Relaxed structures from a DFT study of a vacancy of O at the 180° domain wall on (010) in polar orthorhombic (Pca21) HfO2

They can include metastable forms and reference structures, such as a clean host or a free molecule. Learned potentials proposed many of the starting structures, and made any amorphous part.

The defect with the wall at one place (Hf56O111, charge +2), relaxed in r2SCAN+rVV10:
167
Lattice="5.0433 5.2312 0 -5.0433 5.2312 0 0.0001 0.0002 35.0619" pbc="T T T"
O -1.264 1.367 0.234
O -3.785 6.481 0.233
O 1.258 6.481 0.233
O -1.264 6.599 0.234
Hf 0.036 2.797 1.158
Hf -2.485 5.048 1.157
Hf 2.558 5.048 1.157
Hf 0.036 8.029 1.158
O -3.128 3.276 2.107
O 1.915 3.276 2.107
O -0.607 4.567 2.107
O -0.608 9.798 2.107
O -0.593 1.947 2.891
O -3.116 5.893 2.89
O 1.927 5.893 2.89
O -0.593 7.178 2.891
Hf 0.064 0.173 3.833
Hf 0.064 5.404 3.833
Hf -2.458 7.665 3.832
Hf 2.585 7.665 3.831
O -1.202 3.854 4.785
O -3.724 3.981 4.786
O 1.319 3.981 4.786
O -1.202 9.085 4.785
O -1.193 1.237 5.222
O -1.193 6.468 5.222
O -3.714 6.597 5.222
O 1.329 6.597 5.221
Hf 0.069 2.785 6.14
Hf -2.452 5.047 6.139
Hf 2.591 5.047 6.138
Hf 0.07 8.015 6.14
O -3.104 3.276 7.117
O 1.939 3.277 7.118
O -0.584 4.553 7.118
O -0.583 9.784 7.117
O -0.57 1.946 7.901
O -3.092 5.88 7.901
O 1.951 5.88 7.899
O -0.57 7.178 7.902
Hf 0.077 0.17 8.814
Hf 0.078 5.401 8.816
Hf -2.443 7.655 8.813
Hf 2.599 7.653 8.814
O 1.309 3.86 9.78
O -1.212 3.962 9.779
O 1.31 9.088 9.775
O -1.213 9.195 9.775
O -1.183 1.231 10.237
O -1.184 6.459 10.237
O -3.705 6.592 10.234
O 1.339 6.589 10.235
Hf 0.037 2.779 11.109
Hf -2.494 5.041 11.105
Hf 2.559 5.038 11.112
Hf 0.033 8.011 11.111
O -1.816 3.288 12.126
O -4.356 4.542 12.113
O 0.707 4.526 12.137
O -1.828 8.503 12.119
O 0.647 1.936 12.894
O -1.881 5.871 12.897
O 3.179 5.869 12.895
O 0.662 7.16 12.88
Hf 0.001 0.158 13.792
Hf -0.033 5.391 13.775
Hf -2.546 7.665 13.789
Hf 2.525 7.654 13.773
O -1.22 3.973 14.848
O 3.794 3.984 14.811
O 1.297 9.061 14.763
O 1.262 3.809 14.865
O -1.291 1.385 15.227
O -3.814 6.443 15.244
O 1.22 6.421 15.206
O -1.293 6.647 15.201
Hf -2.501 5.063 16.114
Hf 2.498 5.064 16.068
Hf 0.043 7.994 16.091
Hf -0.017 2.738 16.186
O -4.251 4.484 17.098
O -1.748 3.373 17.255
O 0.833 4.382 17.31
O -1.589 8.754 17.298
O -1.79 6.021 17.789
O 3.065 6.015 17.8
O 0.65 7.15 17.867
O 0.677 1.754 18.001
Hf 4.728 5.185 18.59
Hf 2.444 2.54 18.727
Hf -0.107 5.381 18.794
Hf 2.44 7.734 18.864
O 1.114 9.173 19.808
O 3.603 4.027 19.87
O -1.394 4.1 19.892
O 1.135 3.629 19.952
O -1.179 1.396 20.149
O 1.113 6.426 20.212
O -1.685 6.686 20.247
Hf -0.172 8.021 21.228
Hf -0.223 2.864 21.305
Hf -2.656 5.048 21.323
Hf 2.385 5.052 21.259
O 0.564 9.768 22.145
O -1.976 3.374 22.226
O 0.598 4.557 22.239
O 3.16 3.376 22.253
O 0.777 1.81 22.676
O 3.175 6.024 22.838
O -1.848 5.953 22.905
O 0.614 7.168 22.88
Hf -0.112 0.165 23.907
Hf -2.596 7.688 23.928
Hf -0.089 5.422 23.958
Hf 2.394 7.685 23.972
O 1.141 3.823 24.836
O -1.383 4.027 24.843
O 1.129 9.085 24.838
O 3.665 4.039 24.854
O 1.163 1.234 25.187
O -1.339 1.399 25.231
O 1.184 6.476 25.264
O -1.346 6.643 25.27
Hf -0.102 2.797 26.261
Hf -2.627 5.082 26.261
Hf 2.427 5.063 26.276
Hf -0.101 8.041 26.28
O -1.941 3.309 27.18
O 3.114 3.31 27.2
O 0.588 4.563 27.184
O 0.589 9.803 27.188
O 0.637 1.927 27.906
O -1.897 5.933 27.921
O 3.153 5.942 27.915
O 0.622 7.166 27.925
Hf -0.059 0.184 28.945
Hf -0.061 5.411 28.94
Hf -2.581 7.681 28.946
Hf 2.461 7.688 28.94
O 1.192 3.857 29.848
O -1.329 4.005 29.849
O 1.193 9.091 29.849
O 3.716 4.007 29.851
O -1.309 1.386 30.272
O -3.831 6.48 30.275
O 1.214 6.479 30.274
O -1.308 6.613 30.277
Hf -0.059 2.8 31.257
Hf -2.58 5.061 31.256
Hf 2.463 5.062 31.254
Hf -0.058 8.03 31.256
O -1.92 3.285 32.179
O 3.123 3.284 32.179
O 0.603 4.574 32.179
O 0.603 9.804 32.18
O 0.628 1.953 32.958
O -1.893 5.902 32.959
O 3.151 5.903 32.957
O 0.628 7.183 32.958
Hf -0.018 0.184 33.931
Hf -0.019 5.415 33.931
Hf -2.54 7.668 33.929
Hf 2.503 7.668 33.93
O -1.237 3.864 34.834
O -3.76 3.986 34.836
O 1.284 3.986 34.836
O -1.237 9.095 34.834

The defect with the wall at one place (Hf56O111, charge +2), relaxed in r2SCAN+rVV10:
167
Lattice="5.0433 5.2312 0 -5.0433 5.2312 0 0.0001 0.0002 35.0619" pbc="T T T"
O -1.277 1.388 0.227
O -3.8 6.487 0.224
O 1.243 6.49 0.226
O -1.278 6.616 0.228
Hf 0.033 2.807 1.096
Hf -2.498 5.069 1.1
Hf 2.549 5.068 1.103
Hf 0.023 8.041 1.103
O -3.168 3.321 2.127
O 1.895 3.305 2.103
O -0.645 4.559 2.116
O 4.41 4.576 2.11
O -0.581 1.976 2.887
O -3.11 5.912 2.885
O 1.919 5.919 2.87
O -0.599 7.21 2.885
Hf 0.084 0.182 3.781
Hf 0.056 5.425 3.764
Hf -2.463 7.689 3.783
Hf 2.614 7.688 3.766
O -1.242 3.874 4.84
O 1.284 4.018 4.754
O -1.213 9.095 4.802
O -3.725 4.039 4.857
O 1.351 1.405 5.235
O 3.874 6.431 5.191
O -1.172 6.462 5.218
O 1.361 6.658 5.197
Hf 0.039 2.784 6.106
Hf 2.538 5.084 6.082
Hf 0.083 8.015 6.059
Hf -2.445 5.11 6.177
O 1.785 3.366 7.09
O -0.718 4.473 7.249
O -3.299 3.467 7.303
O 4.167 4.322 7.291
O -0.673 1.825 7.779
O -0.485 7.062 7.79
O 1.929 5.93 7.857
O -3.139 6.095 7.992
Hf -2.145 7.894 8.581
Hf -4.904 5.306 8.718
Hf -2.355 2.467 8.785
Hf 0.142 5.344 8.855
O 1.468 3.907 9.8
O -1.067 3.746 9.884
O -3.596 4.22 9.944
O -1.02 9.051 9.862
O -1.282 6.451 10.139
O -0.773 1.16 10.239
O 1.471 6.654 10.203
Hf 2.755 5.059 11.22
Hf 0.197 2.798 11.314
Hf -2.236 4.984 11.297
Hf 0.199 8.027 11.251
O 2.019 3.311 12.136
O -3.059 3.291 12.231
O -0.484 4.473 12.217
O -0.578 9.703 12.244
O -3.239 6.038 12.667
O -0.594 7.054 12.828
O -0.614 1.894 12.896
O 1.968 5.911 12.871
Hf 0.135 0.16 13.919
Hf -2.349 7.682 13.898
Hf 2.671 7.656 13.949
Hf 0.188 5.394 13.963
O -1.078 3.822 14.834
O -3.603 4.024 14.827
O 1.452 3.993 14.829
O -1.083 9.041 14.845
O -1.122 6.45 15.222
O -3.624 6.613 15.178
O -1.115 1.206 15.261
O 1.398 6.603 15.255
Hf 0.165 2.766 16.252
Hf 2.683 5.038 16.271
Hf -2.359 5.051 16.252
Hf 0.155 8.016 16.266
O -3.049 3.285 17.174
O 1.993 3.276 17.179
O -0.52 4.54 17.17
O -0.531 9.769 17.19
O -0.563 1.916 17.913
O -3.097 5.92 17.897
O 1.961 5.913 17.917
O -0.57 7.137 17.906
Hf 0.119 0.167 18.937
Hf 0.121 5.391 18.93
Hf -2.402 7.664 18.935
Hf 2.643 7.668 18.931
O -1.133 3.844 19.839
O -3.653 3.991 19.838
O 1.389 3.988 19.84
O -1.134 9.073 19.841
O -1.153 1.236 20.268
O -1.152 6.463 20.263
O -3.673 6.599 20.266
O 1.368 6.6 20.264
Hf 0.119 2.788 21.246
Hf -2.402 5.048 21.247
Hf 2.64 5.049 21.246
Hf 0.12 8.018 21.244
O -3.063 3.274 22.169
O 1.98 3.275 22.17
O -0.54 4.564 22.169
O -0.54 9.795 22.169
O -0.567 1.946 22.949
O -3.087 5.895 22.949
O 1.956 5.896 22.949
O -0.568 7.176 22.947
Hf 0.08 0.18 23.919
Hf 0.08 5.411 23.92
Hf -2.442 7.664 23.921
Hf 2.602 7.664 23.921
O 1.3 3.862 24.826
O -1.223 3.985 24.825
O 3.82 3.984 24.825
O 1.3 9.094 24.826
O -1.196 1.25 25.286
O -1.196 6.481 25.286
O -3.719 6.598 25.285
O 1.324 6.598 25.285
Hf 0.025 2.8 26.209
Hf -2.496 5.051 26.21
Hf 2.547 5.051 26.21
Hf 0.025 8.031 26.209
O -1.853 3.281 27.16
O -4.375 4.572 27.16
O 0.668 4.572 27.16
O -1.853 8.513 27.16
O 0.655 1.955 27.942
O -1.867 5.901 27.943
O 3.176 5.901 27.943
O 0.656 7.186 27.942
Hf -0.003 0.183 28.884
Hf -0.003 5.414 28.884
Hf -2.525 7.675 28.885
Hf 2.519 7.675 28.885
O 1.264 3.867 29.838
O -1.259 3.994 29.838
O 3.785 3.994 29.838
O 1.264 9.098 29.838
O -1.267 1.379 30.274
O -3.789 6.482 30.274
O 1.254 6.482 30.274
O -1.267 6.61 30.274
Hf -0.009 2.801 31.192
Hf -2.53 5.063 31.192
Hf 2.513 5.064 31.192
Hf -0.008 8.032 31.19
O -1.877 3.295 32.171
O 3.166 3.295 32.169
O -4.399 4.571 32.17
O 0.643 4.572 32.17
O 0.631 1.967 32.953
O -1.891 5.902 32.953
O 3.152 5.902 32.954
O 0.632 7.199 32.952
Hf -0.018 0.192 33.866
Hf -0.016 5.426 33.867
Hf -2.538 7.678 33.867
Hf 2.504 7.678 33.869
O -1.249 3.886 34.832
O -3.77 3.988 34.832
O 1.273 3.99 34.828
O -1.248 9.115 34.828

The defect with the wall at one place (Hf56O111, charge +2), relaxed in r2SCAN+rVV10:
167
Lattice="5.0433 5.2312 0 -5.0433 5.2312 0 0.0001 0.0002 35.0619" pbc="T T T"
O -1.269 1.363 0.232
O -3.79 6.47 0.23
O 1.253 6.47 0.23
O -1.269 6.594 0.232
Hf 0.033 2.788 1.131
Hf -2.488 5.042 1.129
Hf 2.555 5.042 1.129
Hf 0.034 8.019 1.131
O -3.134 3.273 2.107
O 1.908 3.274 2.108
O -0.614 4.554 2.106
O -0.615 9.784 2.108
O -0.588 1.944 2.89
O -3.112 5.882 2.888
O 1.933 5.881 2.889
O -0.588 7.175 2.89
Hf 0.066 0.166 3.805
Hf 0.068 5.396 3.806
Hf -2.454 7.656 3.804
Hf 2.588 7.656 3.805
O -1.208 3.848 4.785
O -3.731 3.973 4.782
O 1.314 3.972 4.79
O -1.209 9.077 4.79
O -1.185 6.454 5.219
O 3.858 6.457 5.222
O -3.706 6.593 5.223
O 1.337 6.588 5.223
Hf 0.067 2.773 6.114
Hf -2.457 5.042 6.114
Hf 2.592 5.04 6.118
Hf 0.069 8.003 6.115
O -3.1 3.264 7.105
O 1.921 3.284 7.133
O -0.607 4.528 7.13
O -0.585 9.768 7.126
O -0.558 1.935 7.899
O -3.088 5.87 7.907
O 1.955 5.865 7.91
O -0.573 7.165 7.888
Hf 0.089 0.158 8.8
Hf 0.072 5.391 8.787
Hf -2.447 7.648 8.799
Hf 2.619 7.652 8.779
O 1.331 9.078 9.739
O 1.294 3.848 9.824
O -1.186 3.933 9.82
O -1.218 9.176 9.779
O -1.169 1.218 10.245
O -1.174 6.46 10.213
O 1.346 6.583 10.227
O -3.693 6.604 10.265
Hf -2.471 5.041 11.101
Hf 2.528 5.054 11.052
Hf 0.066 8.002 11.075
Hf 0.018 2.753 11.163
O -4.297 4.528 12.041
O -1.79 3.321 12.2
O 0.775 4.426 12.25
O -1.651 8.693 12.226
O -1.816 5.976 12.812
O 3.041 5.969 12.831
O 0.62 7.186 12.889
O 0.67 1.785 13.017
Hf 4.758 5.218 13.595
Hf -2.572 7.75 13.719
Hf -0.091 5.395 13.793
Hf 2.451 7.725 13.855
O 3.636 4.011 14.839
O 1.144 9.199 14.78
O 1.165 3.652 14.923
O -1.37 4.08 14.863
O -1.153 1.385 15.152
O 1.146 6.443 15.209
O -1.639 6.672 15.243
Hf 2.418 5.051 16.235
Hf -0.143 8.024 16.211
Hf -0.19 2.873 16.283
Hf -2.627 5.04 16.306
O 0.589 9.771 17.126
O -1.949 3.367 17.204
O 3.18 3.372 17.228
O 0.618 4.566 17.214
O 0.793 1.815 17.66
O 3.187 6.016 17.828
O -1.836 5.949 17.893
O 0.626 7.173 17.869
Hf -0.093 0.166 18.89
Hf -0.07 5.423 18.94
Hf -2.576 7.688 18.91
Hf 2.413 7.683 18.956
O 1.159 3.825 19.816
O -1.365 4.025 19.825
O 3.683 4.037 19.834
O 1.147 9.086 19.82
O 1.181 1.236 20.169
O -1.321 1.397 20.215
O 1.203 6.477 20.248
O -1.328 6.641 20.253
Hf -0.086 2.798 21.243
Hf -2.611 5.081 21.243
Hf 2.443 5.063 21.258
Hf -0.085 8.041 21.262
O -1.925 3.309 22.163
O 3.13 3.31 22.183
O 0.605 4.562 22.166
O 0.605 9.803 22.171
O 0.648 1.926 22.887
O -1.886 5.934 22.902
O 3.164 5.944 22.896
O 0.634 7.165 22.907
Hf -0.053 0.182 23.927
Hf -0.054 5.41 23.922
Hf -2.574 7.682 23.928
Hf 2.468 7.689 23.922
O 1.196 3.852 24.835
O -1.325 4.009 24.836
O 3.719 4.011 24.838
O 1.196 9.086 24.837
O -1.303 1.391 25.251
O -3.825 6.474 25.253
O 1.22 6.473 25.252
O -1.302 6.619 25.256
Hf -0.053 2.796 26.243
Hf -2.574 5.063 26.242
Hf 2.469 5.065 26.24
Hf -0.052 8.027 26.242
O -1.895 3.299 27.183
O 3.148 3.298 27.183
O 0.628 4.559 27.183
O 0.629 9.79 27.184
O 0.644 1.934 27.924
O -1.877 5.921 27.924
O 3.168 5.921 27.922
O 0.644 7.165 27.924
Hf -0.035 0.176 28.916
Hf -0.036 5.407 28.916
Hf -2.557 7.676 28.915
Hf 2.486 7.676 28.915
O 1.224 3.854 29.847
O -1.297 3.995 29.847
O 3.746 3.995 29.847
O 1.224 9.085 29.847
O -1.293 1.376 30.274
O -3.814 6.473 30.274
O 1.229 6.473 30.274
O -1.293 6.607 30.274
Hf -0.037 2.791 31.227
Hf -2.559 5.054 31.226
Hf 2.484 5.054 31.226
Hf -0.037 8.023 31.227
O -1.902 3.28 32.176
O 3.142 3.28 32.176
O 0.621 4.563 32.177
O 0.621 9.794 32.177
O 0.628 1.949 32.957
O -1.892 5.891 32.957
O 3.151 5.891 32.957
O 0.628 7.18 32.957
Hf -0.017 0.177 33.902
Hf -0.018 5.408 33.902
Hf -2.539 7.66 33.901
Hf 2.504 7.66 33.9
O -1.242 3.86 34.832
O -3.765 3.974 34.834
O 1.279 3.974 34.834
O -1.242 9.092 34.833

The defect with the wall at one place (Hf56O111, charge +2), relaxed in r2SCAN+rVV10:
167
Lattice="5.0433 5.2312 0 -5.0433 5.2312 0 0.0001 0.0002 35.0619" pbc="T T T"
O -1.295 1.372 0.231
O -3.817 6.481 0.231
O 1.226 6.482 0.231
O -1.295 6.603 0.231
Hf 0.001 2.799 1.133
Hf -2.521 5.055 1.133
Hf 2.522 5.056 1.133
Hf 0.001 8.03 1.132
O 1.868 3.289 2.109
O -0.654 4.566 2.11
O 4.39 4.566 2.109
O 1.867 8.521 2.11
O -0.637 1.961 2.891
O -3.159 5.895 2.89
O 1.885 5.896 2.89
O -0.638 7.192 2.889
Hf 0.013 0.183 3.807
Hf 0.014 5.417 3.808
Hf -2.507 7.673 3.807
Hf 2.535 7.674 3.809
O -1.269 3.866 4.794
O -3.79 3.994 4.794
O 1.253 3.995 4.792
O -1.268 9.095 4.79
O 1.277 1.387 5.219
O -1.245 6.47 5.223
O 3.799 6.473 5.222
O 1.276 6.622 5.219
Hf 0.004 2.792 6.117
Hf -2.526 5.068 6.12
Hf 2.522 5.066 6.122
Hf -0.005 8.024 6.123
O 1.839 3.312 7.14
O -0.701 4.537 7.149
O 4.356 4.551 7.14
O 1.822 8.554 7.152
O -0.653 1.956 7.889
O -3.182 5.912 7.891
O 1.848 5.918 7.875
O -0.669 7.186 7.891
Hf 0.018 0.172 8.8
Hf -0.003 5.414 8.788
Hf -2.523 7.677 8.806
Hf 2.548 7.679 8.784
O -1.3 3.872 9.841
O -3.788 4.01 9.843
O 1.229 4.001 9.776
O -1.274 9.089 9.805
O 3.808 6.445 10.211
O -1.234 6.466 10.249
O 1.296 6.628 10.221
O 1.287 1.373 10.267
Hf -0.016 2.783 11.121
Hf 2.493 5.075 11.095
Hf 0.027 8.008 11.079
Hf -2.505 5.071 11.177
O 1.821 3.303 12.073
O -3.221 3.352 12.204
O 4.263 4.441 12.187
O -0.679 4.538 12.186
O -0.711 1.893 12.836
O 1.891 5.846 12.934
O -0.537 7.136 12.889
O -3.194 5.994 13.083
Hf -0.012 0.119 13.736
Hf -2.319 7.826 13.671
Hf 2.55 7.664 13.836
Hf 0.008 5.386 13.863
O -1.261 3.982 14.836
O 3.784 4.009 14.82
O 1.254 9.133 14.83
O 1.272 3.549 14.861
O -1.429 6.523 15.226
O 1.303 6.556 15.246
O -1 1.243 15.251
Hf 2.549 5.036 16.236
Hf -0.017 8.008 16.217
Hf -0.069 2.844 16.288
Hf -2.495 4.975 16.285
O -4.347 4.539 17.14
O 0.687 4.583 17.145
O -1.835 3.313 17.205
O -1.802 8.559 17.191
O 0.84 1.825 17.721
O -1.779 5.915 17.901
O 3.241 5.96 17.862
O 0.694 7.168 17.902
Hf 0.003 0.147 18.905
Hf 0.01 5.405 18.93
Hf -2.488 7.663 18.912
Hf 2.498 7.661 18.968
O 1.24 3.818 19.796
O -1.282 4.002 19.824
O 3.768 4.008 19.828
O 1.234 9.071 19.831
O -1.238 1.374 20.225
O -3.775 6.459 20.189
O 1.281 6.459 20.253
O -1.241 6.611 20.251
Hf -0.007 2.788 21.24
Hf -2.532 5.06 21.247
Hf 2.519 5.043 21.254
Hf -0.012 8.023 21.262
O -1.854 3.289 22.164
O 0.673 4.55 22.163
O -4.373 4.558 22.172
O -1.851 8.518 22.175
O 0.701 1.914 22.892
O -1.828 5.921 22.905
O 3.216 5.926 22.899
O 0.691 7.15 22.91
Hf -0.002 0.169 23.925
Hf -0.001 5.397 23.922
Hf -2.524 7.671 23.928
Hf 2.52 7.677 23.923
O 1.242 3.842 24.835
O -1.279 3.999 24.836
O 3.764 4 24.836
O 1.243 9.075 24.837
O -1.257 1.379 25.252
O -3.779 6.466 25.254
O 1.265 6.464 25.254
O -1.256 6.606 25.256
Hf -0.015 2.79 26.241
Hf -2.535 5.054 26.241
Hf 2.508 5.055 26.24
Hf -0.013 8.02 26.24
O -1.862 3.291 27.183
O -4.384 4.554 27.183
O 0.659 4.554 27.183
O -1.862 8.521 27.182
O 0.667 1.927 27.924
O -1.855 5.918 27.925
O 3.189 5.919 27.923
O 0.667 7.159 27.924
Hf -0.02 0.172 28.915
Hf -0.02 5.403 28.915
Hf -2.541 7.675 28.915
Hf 2.502 7.674 28.915
O 1.233 3.852 29.847
O -1.289 3.995 29.847
O 3.754 3.996 29.847
O 1.233 9.083 29.847
O -1.284 1.374 30.274
O -3.806 6.474 30.274
O 1.238 6.473 30.274
O -1.284 6.606 30.274
Hf -0.035 2.794 31.226
Hf -2.556 5.055 31.226
Hf 2.487 5.055 31.226
Hf -0.035 8.026 31.226
O -1.905 3.281 32.176
O 3.138 3.281 32.176
O 0.616 4.569 32.176
O 0.616 9.8 32.176
O 0.616 1.953 32.957
O -1.906 5.898 32.957
O 3.137 5.898 32.957
O 0.616 7.184 32.957
Hf -0.037 0.183 33.9
Hf -0.037 5.414 33.9
Hf -2.559 7.669 33.901
Hf 2.484 7.669 33.901
O -1.268 3.871 34.835
O -3.79 3.982 34.834
O 1.253 3.982 34.835
O -1.268 9.102 34.835

The defect with the wall at one place (Hf56O111, charge +2), relaxed in r2SCAN+rVV10:
167
Lattice="5.0433 5.2312 0 -5.0433 5.2312 0 0.0001 0.0002 35.0619" pbc="T T T"
O -1.243 1.374 0.225
O -3.765 6.483 0.227
O 1.278 6.483 0.226
O -1.243 6.605 0.225
Hf 0.054 2.802 1.125
Hf -2.467 5.058 1.126
Hf 2.576 5.059 1.126
Hf 0.054 8.033 1.124
O -3.124 3.294 2.105
O 1.92 3.294 2.104
O -0.6 4.569 2.105
O -0.6 9.801 2.103
O -0.582 1.965 2.885
O -3.102 5.9 2.885
O 1.941 5.901 2.884
O -0.583 7.197 2.883
Hf 0.07 0.189 3.799
Hf 0.07 5.422 3.8
Hf -2.45 7.679 3.8
Hf 2.592 7.679 3.802
O -1.213 3.87 4.791
O -3.733 4.002 4.792
O 1.309 4.003 4.787
O -1.211 9.101 4.786
O -1.186 1.246 5.215
O 1.334 1.395 5.211
O -1.187 6.475 5.216
O 1.333 6.632 5.212
Hf 0.062 2.798 6.109
Hf -2.47 5.077 6.113
Hf 2.578 5.075 6.115
Hf 0.052 8.032 6.116
O 1.888 3.325 7.136
O -0.64 9.786 7.143
O -3.177 3.341 7.161
O -0.654 4.538 7.151
O -0.596 1.96 7.881
O -3.124 5.926 7.879
O 1.903 5.933 7.863
O -0.614 7.194 7.879
Hf 0.088 0.178 8.793
Hf 0.06 5.423 8.776
Hf -2.459 7.693 8.796
Hf 2.619 7.691 8.777
O 1.288 4.023 9.772
O -1.209 9.089 9.82
O -1.24 3.87 9.857
O -3.722 4.043 9.876
O 1.358 1.408 10.245
O 3.881 6.429 10.203
O -1.165 6.46 10.23
O 1.368 6.661 10.208
Hf 0.042 2.785 11.12
Hf 2.542 5.087 11.097
Hf 0.088 8.014 11.077
Hf -2.441 5.109 11.192
O 1.798 3.359 12.098
O -3.284 3.459 12.313
O -0.703 4.483 12.253
O -0.863 9.565 12.298
O -0.676 1.834 12.798
O -0.488 7.07 12.813
O 1.928 5.924 12.877
O -3.145 6.089 13.01
Hf -2.158 7.89 13.6
Hf -4.918 5.317 13.735
Hf -2.366 2.459 13.806
Hf 0.131 5.347 13.873
O 1.448 3.9 14.806
O -1.085 3.759 14.886
O -1.039 9.061 14.87
O -3.616 4.219 14.957
O -1.297 6.462 15.169
O 1.452 6.642 15.224
O -0.798 1.175 15.259
Hf 2.739 5.048 16.233
Hf 0.177 2.813 16.322
Hf -2.253 4.977 16.31
Hf 0.181 8.03 16.262
O 2.027 3.275 17.12
O -3.038 3.259 17.211
O -0.469 4.504 17.2
O -0.564 9.723 17.232
O -3.215 5.999 17.736
O -0.596 1.923 17.942
O 1.977 5.877 17.915
O -0.582 7.084 17.877
Hf 0.087 0.162 18.942
Hf -2.403 7.66 18.918
Hf 0.142 5.406 18.984
Hf 2.627 7.641 18.961
O 1.328 3.831 19.806
O -1.201 3.986 19.807
O 1.318 9.082 19.809
O -1.208 9.194 19.825
O -3.674 6.566 20.219
O -1.166 1.229 20.291
O -1.171 6.482 20.256
O 1.352 6.575 20.283
Hf 0.059 2.776 21.236
Hf -2.465 5.036 21.243
Hf 0.054 8.024 21.249
Hf 2.583 5.023 21.261
O -1.817 3.258 22.142
O -4.34 4.563 22.149
O 0.698 4.556 22.141
O -1.814 8.492 22.162
O 0.722 1.919 22.91
O -1.806 5.897 22.922
O 3.23 5.893 22.934
O 0.712 7.158 22.927
Hf 0.045 0.162 23.925
Hf 0.046 5.393 23.919
Hf -2.475 7.659 23.929
Hf 2.566 7.665 23.921
O 1.294 3.841 24.828
O -1.228 3.985 24.829
O 3.817 3.984 24.834
O 1.295 9.075 24.831
O -1.206 1.368 25.257
O -3.73 6.462 25.256
O 1.315 6.463 25.258
O -1.206 6.594 25.259
Hf 0.037 2.785 26.235
Hf -2.483 5.046 26.236
Hf 2.559 5.048 26.235
Hf 0.038 8.015 26.235
O -1.813 3.284 27.178
O -4.335 4.549 27.178
O 0.708 4.55 27.177
O -1.814 8.514 27.178
O 0.714 1.925 27.922
O -1.809 5.911 27.923
O 3.235 5.911 27.922
O 0.714 7.157 27.924
Hf 0.031 0.169 28.909
Hf 0.031 5.4 28.909
Hf -2.491 7.67 28.91
Hf 2.552 7.67 28.911
O 1.285 3.85 29.842
O -1.237 3.991 29.842
O 3.806 3.991 29.842
O 1.285 9.082 29.843
O -1.233 1.371 30.27
O -3.755 6.471 30.271
O 1.289 6.471 30.271
O -1.232 6.602 30.271
Hf 0.017 2.793 31.219
Hf -2.504 5.053 31.22
Hf 2.539 5.053 31.22
Hf 0.017 8.024 31.219
O -1.853 3.281 32.171
O -4.377 4.567 32.171
O 0.667 4.567 32.171
O -1.854 8.512 32.171
O 0.667 1.954 32.953
O -1.856 5.897 32.953
O 3.187 5.897 32.953
O 0.667 7.185 32.953
Hf 0.015 0.184 33.893
Hf 0.015 5.415 33.893
Hf -2.507 7.669 33.895
Hf 2.537 7.67 33.894
O -1.216 3.873 34.83
O -3.737 3.984 34.829
O 1.306 3.984 34.829
O -1.216 9.104 34.829
